Relaxed structures from a DFT study of an ordered monolayer of the silanetriol C18H40O3Si (O-H* + R-Si(OH)3 → O-Si(OH)2R* + H2O, R = octadecyl) on β-Si3N4(0001) with 6.0 OH and 6.0 NH per nm²

They can include metastable forms, forms that only their symmetry keeps from distorting, and reference structures, such as a clean host or a free molecule. Many lattices were held, and may come from another functional. Learned potentials proposed many of the starting structures, and made any amorphous part.

A slab (36 C, 88 H, 20 N, 7 O and 17 Si atoms), relaxed in rev-vdW-DF2 with the first 20 atoms held:
168
Lattice="6.5791 3.7984 0 -6.5791 3.7984 0 0 0 54" pbc="T T F"
H 1.971 1.461 1
H 4.328 4.775 1
H 0.28 5.159 1
H -0.657 2.727 1.36
H -3.89 3.005 1.359
H -2.033 5.664 1.36
Si 1.52 2.207 2.197
N -0.203 2.392 2.197
N -4.406 2.779 2.197
N 2.193 3.798 2.197
Si 3.908 4.011 2.197
Si 1.152 5.177 2.197
N -1.97 6.225 2.197
N 1.97 1.372 3.649
Si -1.152 2.42 3.649
Si -3.908 3.586 3.649
N -2.193 3.798 3.649
N 4.406 4.818 3.649
N 0.203 5.205 3.649
Si -1.52 5.389 3.649
Si 1.508 2.207 5.099
N -0.219 2.39 5.101
N -4.387 2.785 5.108
N 2.192 3.798 5.128
Si 3.915 4.008 5.123
Si 1.154 5.188 5.124
N -1.952 6.217 5.117
N 1.949 1.369 6.55
Si -1.158 2.405 6.572
Si -3.889 3.605 6.564
N -2.175 3.807 6.637
N 4.401 4.801 6.605
N 0.241 5.254 6.617
Si -1.488 5.4 6.594
Si 1.533 2.236 7.991
N -0.162 2.45 7.958
N -4.341 2.77 8.02
N -1.99 6.242 7.998
N 2.192 3.804 8.131
Si 3.902 3.992 8.079
Si 1.185 5.199 8.086
H -3.536 2.723 8.662
H -0.573 3.068 8.672
H -2.055 5.656 8.834
H -4.608 4.177 9.104
O 1.954 1.353 9.339
O 4.217 4.702 9.519
O 0.335 5.245 9.494
O -1.969 3.361 10.026
H 0.566 1.419 10.173
H -1.936 4.136 10.649
Si -1.715 1.859 10.668
O -0.151 1.37 10.876
Si 0.411 5.367 11.143
H 0.852 3.021 11.444
H -5.917 3.806 11.463
H 2.33 3.928 11.585
O -1.216 5.346 11.57
O 1.116 6.744 11.673
C 1.276 3.917 11.915
H -1.559 6.059 12.139
C -2.334 1.846 12.422
H -3.403 2.096 12.505
H 5.628 4.046 12.836
H -1.79 2.706 12.868
H 3.913 3.568 12.903
C 4.628 4.371 13.172
H 2.575 2.068 13.414
C 1.176 3.733 13.448
H 0.893 1.583 13.481
H 0.135 3.909 13.784
C 1.608 2.32 13.892
H 1.786 4.496 13.966
C 4.707 4.442 14.694
H -0.347 6.729 14.703
H -1.983 6.095 14.862
H -1.203 1.475 14.99
H 3.719 4.66 15.139
C 5.26 3.115 15.202
H -3.339 4.353 15.258
C 1.739 2.114 15.409
H -4.986 3.744 15.401
H 2.409 2.888 15.83
C -4.299 4.522 15.787
H 0.757 2.273 15.896
H 0.44 5.319 16.502
H -1.176 4.634 16.666
C -1.123 6.79 16.704
H -2.515 2.826 17.121
H 6.114 3.805 17.067
C -0.515 5.436 17.051
H 4.491 3.122 17.23
C -4.083 4.316 17.293
H 2.443 5.944 17.28
C -3.477 2.953 17.657
H -3.423 5.118 17.679
H -5.046 4.442 17.825
H 1.302 3.765 18.275
H -0.309 3.061 18.437
C -0.274 5.219 18.537
C 0.349 3.86 18.833
H 0.383 6.021 18.927
H -1.659 1.289 18.985
H 3.309 4.386 19.139
H -1.23 5.319 19.088
C -3.245 2.756 19.161
H -2.594 3.567 19.539
C 3.957 5.2 19.52
H -4.206 2.87 19.699
H 2.188 2.18 20.068
H 0.58 1.466 20.22
C 0.599 3.626 20.317
C 1.23 2.271 20.616
H 1.251 4.431 20.71
H 5.785 3.541 20.827
H -0.356 3.72 20.869
H 4.177 2.829 20.977
C 4.19 4.996 21.022
H -1.743 2.01 21.407
C 4.822 3.642 21.365
H 3.228 5.098 21.561
H -3.516 4.401 21.891
H -5.123 3.684 22.039
C 1.468 2.048 22.106
C -4.479 4.496 22.429
H 2.112 2.859 22.498
H 0.506 2.144 22.647
H 0.075 5.775 22.646
H -1.529 5.058 22.799
C 5.058 3.425 22.863
C -0.885 5.869 23.19
H 5.703 4.236 23.254
H 4.097 3.52 23.405
H -2.65 2.855 23.739
C -4.252 4.295 23.925
H 2.327 5.931 23.89
C -3.615 2.953 24.273
H -3.614 5.115 24.31
H 0.961 4.206 24.442
H -5.218 4.393 24.457
H -0.639 3.479 24.598
C -0.641 5.642 24.685
C 0.005 4.29 24.994
H 0.001 6.454 25.079
H -1.6 5.727 25.232
H -1.768 1.346 25.573
H 3.221 4.398 25.73
C -3.386 2.763 25.771
C 3.849 5.225 26.115
H 1.874 2.63 26.204
H -2.756 3.591 26.152
H 0.282 1.887 26.338
H -4.353 2.852 26.305
C 0.263 4.043 26.483
C 0.918 2.688 26.759
H 0.905 4.85 26.885
H -0.691 4.112 27.041
H 5.788 3.666 27.441
H 4.217 2.847 27.578
C 4.091 5.027 27.61
C 4.802 3.713 27.932
H -1.894 2.077 27.995
H 3.123 5.072 28.144
C 1.169 2.416 28.241
H 1.643 1.433 28.395
H 1.832 3.179 28.68
H 0.228 2.426 28.814
H 4.961 3.589 29.015

A slab (36 C, 88 H, 20 N, 7 O and 17 Si atoms), relaxed in rev-vdW-DF2 with the first 20 atoms held:
168
Lattice="6.5791 3.7984 0 -6.5791 3.7984 0 0 0 54" pbc="T T F"
H 1.971 1.461 1
H 4.328 4.775 1
H 0.28 5.159 1
H -0.657 2.727 1.36
H -3.89 3.005 1.359
H -2.033 5.664 1.36
Si 1.52 2.207 2.197
N -0.203 2.392 2.197
N -4.406 2.779 2.197
N 2.193 3.798 2.197
Si 3.908 4.011 2.197
Si 1.152 5.177 2.197
N -1.97 6.225 2.197
N 1.97 1.372 3.649
Si -1.152 2.42 3.649
Si -3.908 3.586 3.649
N -2.193 3.798 3.649
N 4.406 4.818 3.649
N 0.203 5.205 3.649
Si -1.52 5.389 3.649
Si 1.513 2.21 5.094
N -0.216 2.402 5.106
N -4.403 2.789 5.109
N 2.191 3.8 5.126
Si 3.913 4.007 5.115
Si 1.148 5.186 5.131
N -1.945 6.22 5.118
N 1.98 1.384 6.54
Si -1.168 2.419 6.567
Si -3.905 3.601 6.568
N -2.194 3.81 6.646
N 4.382 4.818 6.581
N 0.233 5.222 6.63
Si -1.496 5.4 6.601
N -0.168 2.417 7.948
Si 1.524 2.221 7.978
N -4.391 2.773 8.017
Si 3.901 4.011 8.046
N -1.972 6.263 8.004
Si 1.166 5.179 8.116
N 2.195 3.788 8.153
H -3.597 2.725 8.67
H -0.703 2.211 8.798
H -2.051 5.66 8.834
H -4.854 4.198 9.227
O 1.882 1.373 9.368
O 4.312 4.913 9.373
O 0.456 5.276 9.606
H 0.912 2.341 10.278
O -1.812 4.5 10.529
O 0.449 2.925 10.947
Si -0.197 4.461 10.888
H -2.323 5.266 10.896
H -3.314 3.152 11.013
Si 4.058 4.71 11.016
H 2.496 3.072 11.323
O 3.472 3.174 11.293
H 1.918 5.929 11.463
H -0.47 1.701 11.554
C -3.591 2.295 11.647
O -1.06 0.92 11.729
C 0.036 4.835 12.72
H -3.381 4.811 12.759
H -0.075 6.975 12.758
H 1.096 4.684 12.99
C -3.342 2.687 13.115
H -1.589 6.202 13.109
H -0.487 3.959 13.163
H -4.949 4.143 13.201
H -2.259 2.652 13.337
C -0.506 6.131 13.308
C -3.87 4.086 13.434
H 2.779 5.745 13.798
H 2.977 2.846 14.439
H -0.305 0.913 14.488
C -0.272 6.379 14.801
H 1.39 2.232 14.903
H 4.72 4.042 14.948
C -3.63 4.528 14.875
H 0.805 6.292 15.036
C 2.468 2.156 15.141
H -2.551 4.454 15.106
C 5.802 3.981 15.171
H -0.782 5.611 15.415
H -4.135 3.832 15.573
H -0.534 2.74 16.143
H 2.717 4.736 16.135
C -0.538 0.629 16.612
H -2.111 2.117 16.623
C 2.71 2.619 16.576
H 1.141 4.109 16.616
H 0.54 0.564 16.849
H 3.789 2.549 16.806
C 2.222 4.041 16.842
C -1.032 2.057 16.86
H 2.209 1.923 17.276
H 5.536 3.735 17.314
H -4.105 2.829 17.827
H -0.796 4.674 17.798
C -0.8 2.563 18.283
H -2.376 4.049 18.27
C 2.472 4.512 18.274
H 0.899 5.996 18.302
H 0.278 2.507 18.524
C -1.298 3.992 18.512
H 3.552 4.447 18.499
C 1.978 5.934 18.534
H -1.301 1.885 19.001
H 1.978 3.817 18.981
H -4.365 4.728 19.509
H -1.069 6.606 19.471
C -1.07 4.493 19.938
H -2.649 5.976 19.935
C -4.361 2.614 19.965
H -5.94 4.093 19.98
H -3.283 2.554 20.199
C -4.862 4.036 20.217
H 0.008 4.436 20.179
C -1.572 5.917 20.178
H -1.569 3.807 20.651
H 1.721 5.72 20.672
H -1.352 0.924 21.153
H 1.932 2.834 21.187
H 3.651 4.086 21.618
C -4.629 4.52 21.647
C -1.346 6.406 21.608
H 0.36 2.19 21.656
H -0.268 6.35 21.849
C 1.439 2.14 21.896
C 4.729 4.028 21.857
H -3.551 4.466 21.884
H -1.843 5.714 22.315
H -5.124 3.825 22.353
H 1.644 4.74 22.83
H -1.635 2.829 22.854
H -3.209 2.182 23.314
C 1.662 2.637 23.324
H 0.068 4.099 23.287
C 4.958 4.509 23.29
H -0.542 0.659 23.525
C 1.143 4.058 23.545
C -2.13 2.126 23.552
H 2.74 2.594 23.565
H 1.169 1.948 24.038
H 4.466 3.81 23.994
H 1.346 6.676 24.419
H -1.916 4.713 24.551
H -0.244 6.054 24.847
C -1.902 2.596 24.989
H -3.49 4.067 25.006
C 1.34 4.589 24.965
C 0.821 6.018 25.137
H -0.823 2.542 25.226
C -2.413 4.013 25.249
H 2.413 4.551 25.228
H -2.396 1.894 25.689
H 0.83 3.922 25.686
H 4.338 2.837 26.267
H -5.934 3.818 26.619
C 0.987 6.57 26.551
H 2.759 2.151 26.712
C -2.198 4.493 26.684
H -4.538 2.741 26.867
H -1.121 4.455 26.923
C -2.739 5.902 26.924
H 0.407 5.984 27.281
H -2.684 3.786 27.382
H 3.994 2.43 27.964

A slab (36 C, 88 H, 20 N, 7 O and 17 Si atoms), relaxed in rev-vdW-DF2 with the first 20 atoms held:
168
Lattice="6.5791 3.7984 0 -6.5791 3.7984 0 0 0 54" pbc="T T F"
H 1.971 1.461 1
H 4.328 4.775 1
H 0.28 5.159 1
H -0.657 2.727 1.36
H -3.89 3.005 1.359
H -2.033 5.664 1.36
Si 1.52 2.207 2.197
N -0.203 2.392 2.197
N -4.406 2.779 2.197
N 2.193 3.798 2.197
Si 3.908 4.011 2.197
Si 1.152 5.177 2.197
N -1.97 6.225 2.197
N 1.97 1.372 3.649
Si -1.152 2.42 3.649
Si -3.908 3.586 3.649
N -2.193 3.798 3.649
N 4.406 4.818 3.649
N 0.203 5.205 3.649
Si -1.52 5.389 3.649
Si 1.509 2.207 5.097
N -0.219 2.393 5.102
N -4.385 2.78 5.103
N 2.197 3.796 5.13
Si 3.92 4.01 5.13
Si 1.157 5.182 5.117
N -1.949 6.217 5.123
N 1.946 1.362 6.545
Si -1.155 2.413 6.576
Si -3.892 3.598 6.558
N 4.41 4.804 6.614
N 0.242 5.23 6.602
Si -1.485 5.402 6.601
N -2.18 3.809 6.652
Si 1.548 2.226 7.99
N -0.151 2.471 7.958
N -4.358 2.748 8.004
N -1.95 6.253 8.016
N 2.224 3.785 8.132
Si 3.931 4 8.105
Si 1.186 5.159 8.066
H -3.539 2.675 8.623
H -0.516 3.127 8.657
H -1.94 5.679 8.864
H -4.722 4.12 9.021
O 1.923 1.286 9.309
O 4.24 4.754 9.532
O 0.317 5.147 9.457
H 0.456 1.512 10.123
O -2.241 3.455 10.26
H -3.157 3.674 10.552
Si -1.79 1.9 10.762
O -0.182 1.637 10.873
Si 0.587 5.298 11.105
H 1.36 3.008 11.19
H -1.537 4.749 11.314
H -5.786 3.741 11.393
O 1.367 6.737 11.386
H 2.675 4.058 11.614
C 1.604 3.887 11.796
O -0.92 5.376 11.762
C -2.27 1.808 12.559
H 4.675 3.477 12.753
H 3.23 5.666 12.752
H -1.849 2.756 12.958
H -0.509 0.685 13.062
H 1.672 1.395 13.084
C 4.983 4.417 13.239
C 1.356 3.529 13.281
H 3.133 2.293 13.483
H 0.269 3.432 13.46
C 2.054 2.224 13.71
H 1.687 4.359 13.936
H -1.324 5.981 14.609
C 4.786 4.278 14.742
H 0.062 7.006 14.943
H -4.303 3.529 15.006
H 3.716 4.165 14.993
C 1.875 1.859 15.193
C -1.003 6.857 15.206
H -1.446 1.392 15.264
H -2.875 4.506 15.348
H 0.798 1.735 15.417
C -3.944 4.387 15.61
H 2.215 2.705 15.823
H -0.671 4.423 16.382
H 0.753 5.42 16.679
C -1.103 6.517 16.682
H 2.953 5.72 16.94
H 4.418 2.568 16.97
C -0.296 5.264 16.999
C -4.057 4.043 17.104
H -2.204 2.926 17.215
H 5.84 3.566 17.296
H -5.123 3.906 17.372
C -3.262 2.795 17.515
H -3.709 4.908 17.703
H 0.126 2.773 18.152
H 1.551 3.786 18.389
C -0.316 4.867 18.467
C 0.516 3.623 18.748
H 3.71 4.152 18.838
H -1.36 4.701 18.796
C -3.315 2.468 19.015
H -1.448 1.372 19.058
H 0.06 5.709 19.081
H 2.211 6.12 19.325
C 4.087 5.029 19.399
H -2.953 3.341 19.594
H 1.002 1.152 19.96
H 2.421 2.184 20.149
C 0.544 3.251 20.224
C 1.392 2.021 20.525
H -0.491 3.084 20.582
H -2.027 6.391 20.689
H 0.925 4.112 20.808
H 5.972 3.621 20.875
C 4.095 4.702 20.897
C 4.939 3.469 21.244
H 3.057 4.547 21.249
H -2.104 1.777 21.462
H -4.676 3.389 21.801
C 1.437 1.693 22.013
H -3.259 4.429 21.969
C -4.289 4.272 22.346
H 0.406 1.534 22.384
H -1.122 4.831 22.512
H 1.82 2.573 22.567
C 4.987 3.137 22.739
H 0.293 5.87 22.685
H 3.957 2.974 23.113
C -0.734 5.709 23.065
H 5.372 4.012 23.298
H 2.8 5.671 23.656
H -2.362 2.911 23.824
C -4.244 3.975 23.842
C -3.394 2.759 24.197
H -5.276 3.824 24.215
H -0.205 3.274 24.314
H -3.86 4.864 24.379
H 1.212 4.308 24.488
C -0.671 5.375 24.559
C 0.186 4.146 24.873
H -1.697 5.213 24.942
H -0.279 6.249 25.115
H 3.658 4.154 25.489
H -1.489 1.37 25.663
C -3.357 2.462 25.694
C 4.057 5.028 26.039
H 0.697 1.7 26.092
H 2.189 6.121 26.065
H 2.125 2.719 26.249
H -2.96 3.344 26.235
C 0.256 3.8 26.362
C 1.107 2.561 26.651
H -0.768 3.64 26.752
H 0.66 4.663 26.926
H -2.124 6.365 27.354
H 5.937 3.535 27.506
C 4.099 4.712 27.533
C 4.894 3.447 27.853
H 3.065 4.608 27.908
H -2.049 1.777 28.074
C 1.193 2.211 28.137
H 1.815 1.317 28.305
H 0.195 2.007 28.556
H 1.632 3.039 28.717
H 4.918 3.241 28.935

A slab (18 C, 50 H, 20 N, 5 O and 16 Si atoms), relaxed in rev-vdW-DF2 with the first 20 atoms held:
109
Lattice="6.5791 3.7984 0 -6.5791 3.7984 0 0 0 54" pbc="T T F"
H 1.971 1.461 1
H 4.328 4.775 1
H 0.28 5.159 1
H -0.657 2.727 1.36
H -3.89 3.005 1.359
H -2.033 5.664 1.36
Si 1.52 2.207 2.197
N -0.203 2.392 2.197
N -4.406 2.779 2.197
N 2.193 3.798 2.197
Si 3.908 4.011 2.197
Si 1.152 5.177 2.197
N -1.97 6.225 2.197
N 1.97 1.372 3.649
Si -1.152 2.42 3.649
Si -3.908 3.586 3.649
N -2.193 3.798 3.649
N 4.406 4.818 3.649
N 0.203 5.205 3.649
Si -1.52 5.389 3.649
Si 1.505 2.202 5.113
N -0.222 2.401 5.108
N -4.396 2.792 5.114
N 2.192 3.796 5.141
Si 3.914 4.004 5.111
Si 1.154 5.188 5.123
N -1.959 6.213 5.105
N 1.909 1.37 6.585
Si -1.168 2.415 6.573
Si -3.914 3.607 6.585
N 4.407 4.801 6.575
N 0.23 5.234 6.604
Si -1.5 5.397 6.579
N -2.194 3.806 6.652
N -0.198 2.453 8.014
N -4.364 2.748 8.028
Si 3.889 4.002 8.04
N -2.055 6.231 7.955
Si 1.522 2.222 8.062
Si 1.149 5.191 8.094
N 2.184 3.807 8.212
H -3.567 2.657 8.675
H -0.532 3.189 8.652
H -2.256 5.587 8.732
H -1.278 1.479 9.168
H -4.759 4.161 9.177
O 1.96 1.327 9.375
O 4.43 4.836 9.373
O 0.228 5.23 9.427
O -1.992 4.389 10.341
H 5.059 3.657 10.632
H -2.887 4.667 10.618
Si -0.671 5.298 10.812
H 0.951 2.82 11.028
O -1.087 6.817 11.249
H -4.409 4.576 11.92
C 0.58 3.037 12.045
H -0.357 2.46 12.159
C 0.29 4.539 12.2
H 1.245 5.098 12.26
H -2.846 2.692 12.769
H 2.568 3.099 12.883
C 1.625 2.541 13.047
C -4.669 4.839 12.963
H -5.594 4.27 13.177
H -0.232 4.736 13.154
H 5.195 4.569 13.691
H -2.649 5.012 13.719
C -3.192 2.916 13.799
C -3.552 4.397 13.909
H 2.476 6.105 13.955
H 1.296 2.791 14.075
H 0.098 6.508 14.631
H -1.213 3.095 14.664
C 4.823 4.798 14.708
C -2.125 2.48 14.804
H 3.909 4.184 14.837
H -3.853 4.622 14.951
H 0.188 1.209 15.638
H 1.564 4.633 15.574
C -0.311 6.701 15.641
C -0.715 0.575 15.744
H -1.214 6.065 15.728
H -2.483 2.702 15.829
H 3.008 2.749 16.503
H -4.966 3.118 16.608
H 0.226 4.167 16.629
C 1.128 4.807 16.576
C 0.714 6.275 16.692
H -1.108 0.776 16.761
H -2.149 4.645 17.415
H 1.664 2.25 17.539
C 2.559 2.901 17.504
C 2.13 4.363 17.643
H 3.026 5.012 17.593
H 0.302 6.464 17.704
H -0.692 2.723 18.311
C -2.587 4.791 18.422
H 4.446 3.106 18.544
H -3.477 4.134 18.465
C 3.553 2.45 18.574
H 1.692 4.523 18.648
C -1.139 2.886 19.306
H -1.998 2.201 19.398
H -0.69 5.003 19.433
C -1.575 4.341 19.477
H 3.103 2.595 19.576
H -0.392 2.591 20.06
H -2.012 4.483 20.483

A slab (18 C, 50 H, 20 N, 5 O and 16 Si atoms), relaxed in rev-vdW-DF2 with the first 20 atoms held:
109
Lattice="6.5791 3.7984 0 -6.5791 3.7984 0 0 0 54" pbc="T T F"
H 1.971 1.461 1
H 4.328 4.775 1
H 0.28 5.159 1
H -0.657 2.727 1.36
H -3.89 3.005 1.359
H -2.033 5.664 1.36
Si 1.52 2.207 2.197
N -0.203 2.392 2.197
N -4.406 2.779 2.197
N 2.193 3.798 2.197
Si 3.908 4.011 2.197
Si 1.152 5.177 2.197
N -1.97 6.225 2.197
N 1.97 1.372 3.649
Si -1.152 2.42 3.649
Si -3.908 3.586 3.649
N -2.193 3.798 3.649
N 4.406 4.818 3.649
N 0.203 5.205 3.649
Si -1.52 5.389 3.649
Si 1.51 2.203 5.116
N -0.219 2.399 5.111
N -4.399 2.792 5.113
N 2.195 3.797 5.134
Si 3.916 4.004 5.11
Si 1.154 5.184 5.114
N -1.964 6.21 5.106
N 1.933 1.374 6.582
Si -1.159 2.412 6.582
Si -3.92 3.598 6.591
N 4.412 4.804 6.571
N 0.213 5.199 6.579
Si -1.513 5.392 6.582
N -2.195 3.797 6.68
N -0.181 2.412 8.032
N -4.416 2.733 7.99
Si 3.881 4.02 8.034
Si 1.139 5.17 8.05
N -2.041 6.251 7.956
Si 1.549 2.198 8.073
N 2.181 3.803 8.183
H -0.47 3.183 8.651
H -3.765 2.82 8.776
H -2.21 5.661 8.776
H -1.263 1.459 9.136
O 2.079 1.44 9.423
O 4.445 4.828 9.381
O 0.14 5.142 9.365
H -4.875 4.383 9.745
H 4.948 3.549 10.587
O -5.214 3.041 10.905
Si 0.057 5.791 10.882
H 1.685 3.253 11.097
O -1.35 6.579 11.148
H -5.001 3.456 11.762
H -0.689 3.785 11.998
H -3.724 4.989 12.03
C 1.478 3.61 12.121
C 0.187 4.447 12.152
H 2.344 4.236 12.405
H 0.489 1.805 12.762
H -2.927 2.663 12.876
C 1.378 2.402 13.055
C -3.97 5.294 13.066
H 0.042 4.889 13.156
H 3.496 2.066 13.397
H -5.125 3.569 13.742
H 4.544 4.225 13.793
C -3.026 3.052 13.911
C -4.16 4.074 13.974
H 1.174 2.75 14.088
H -2.068 3.557 14.136
H 2.389 5.187 14.669
H -1.142 5.832 14.74
C 4.48 4.645 14.817
C -3.22 1.884 14.877
H -1.128 1.346 15.001
H -4.28 4.422 15.019
H 3.314 3.026 15.659
H -0.241 3.632 15.674
C 4.297 3.511 15.826
C -1.179 6.254 15.763
H -3.297 2.278 15.909
H -0.197 6.739 15.927
H 0.651 1.426 16.586
H -2.343 4.636 16.609
C -0.258 4.062 16.694
H 4.256 3.935 16.848
H 0.728 4.548 16.832
C -1.36 5.119 16.772
H -4.987 3.036 17.497
C 0.673 1.863 17.604
H -1.408 2.458 17.579
H 1.667 2.337 17.711
C -0.416 2.932 17.711
H -1.396 5.541 17.796
H 2.536 4.613 18.4
H -0.463 0.27 18.53
C -4.963 3.468 18.517
C 0.533 0.743 18.635
H -3.965 3.938 18.623
H -0.414 3.355 18.735
C 2.559 5.07 19.403
H 0.478 5.674 19.432
H 3.564 5.501 19.547
C 1.476 6.139 19.541
H 0.558 1.179 19.653
H 2.432 4.262 20.141
H 1.502 6.568 20.56

A slab (18 C, 50 H, 20 N, 5 O and 16 Si atoms), relaxed in rev-vdW-DF2 with the first 20 atoms held:
109
Lattice="6.5791 3.7984 0 -6.5791 3.7984 0 0 0 54" pbc="T T F"
H 1.971 1.461 1
H 4.328 4.775 1
H 0.28 5.159 1
H -0.657 2.727 1.36
H -3.89 3.005 1.359
H -2.033 5.664 1.36
Si 1.52 2.207 2.197
N -0.203 2.392 2.197
N -4.406 2.779 2.197
N 2.193 3.798 2.197
Si 3.908 4.011 2.197
Si 1.152 5.177 2.197
N -1.97 6.225 2.197
N 1.97 1.372 3.649
Si -1.152 2.42 3.649
Si -3.908 3.586 3.649
N -2.193 3.798 3.649
N 4.406 4.818 3.649
N 0.203 5.205 3.649
Si -1.52 5.389 3.649
Si 1.51 2.204 5.107
N -0.219 2.397 5.106
N -4.393 2.788 5.111
N 2.19 3.797 5.133
Si 3.911 4.006 5.112
Si 1.151 5.187 5.12
N -1.959 6.213 5.113
N 1.959 1.376 6.565
Si -1.153 2.414 6.581
Si -3.91 3.596 6.58
N 4.393 4.817 6.573
N 0.226 5.237 6.594
Si -1.5 5.397 6.592
N -2.192 3.804 6.682
Si 1.544 2.231 8.023
N -0.143 2.436 7.954
N -4.398 2.754 8.034
Si 3.906 4.032 8.044
N -1.995 6.266 7.992
Si 1.127 5.162 8.091
N 2.202 3.808 8.178
H -3.581 2.606 8.645
H -0.574 2.843 8.788
H -2.238 5.653 8.775
H -4.66 4.154 9.093
O 4.367 4.93 9.346
O 1.973 1.324 9.358
O 0.239 5.077 9.466
H -0.303 5.805 9.845
H 0.601 1.444 10.475
Si 4.952 4.671 10.876
O 5.149 3.015 11.047
H -3.086 3.497 11.014
O -0.182 1.593 11.064
H -2.153 6.306 11.461
H 2.761 4.993 11.9
H 2.301 1.8 11.995
C -2.875 3.153 12.046
C 3.768 5.412 12.093
H -1.886 3.57 12.314
H -4.934 3.273 12.687
H 0.763 3.621 12.831
C -3.955 3.699 12.982
C -4.075 5.222 13.016
H 4.047 5.091 13.114
H -3.115 5.666 13.351
H 0.468 1.311 13.703
H -0.722 5.538 13.743
C 1.382 1.884 13.95
C 1.062 3.374 13.868
H -3.757 3.33 14.008
H 1.972 3.964 14.083
H -0.957 3.197 14.632
H 4.369 3.6 14.684
C -0.044 3.794 14.835
C -0.387 5.282 14.768
H 0.53 5.878 14.938
H 1.647 1.617 14.992
H -2.363 5.079 15.635
H 2.91 5.473 15.616
C 4.748 3.378 15.7
H 5.658 3.997 15.823
C -1.455 5.698 15.781
H 0.259 3.538 15.87
H -5.146 3.543 16.525
H 2.795 3.172 16.609
C 3.309 5.274 16.629
H -2.363 2.104 16.726
C 3.699 3.799 16.73
H -1.094 5.468 16.803
H -0.007 1.648 17.439
C -4.721 3.377 17.534
H -3.823 4.022 17.597
H 1.377 5.066 17.58
H 4.082 3.588 17.748
C 2.275 5.71 17.667
C 0.418 1.485 18.449
H -1.458 3.582 18.363
H 1.315 2.133 18.508
H -0.054 6.971 18.528
C -5.737 3.821 18.587
H 2.678 5.534 18.684
H -1.494 1.284 19.435
C -1.011 3.395 19.353
C -0.599 1.93 19.501
H -0.14 4.064 19.454
H -5.31 3.658 19.596
H -1.751 3.69 20.114
H -0.175 1.762 20.508
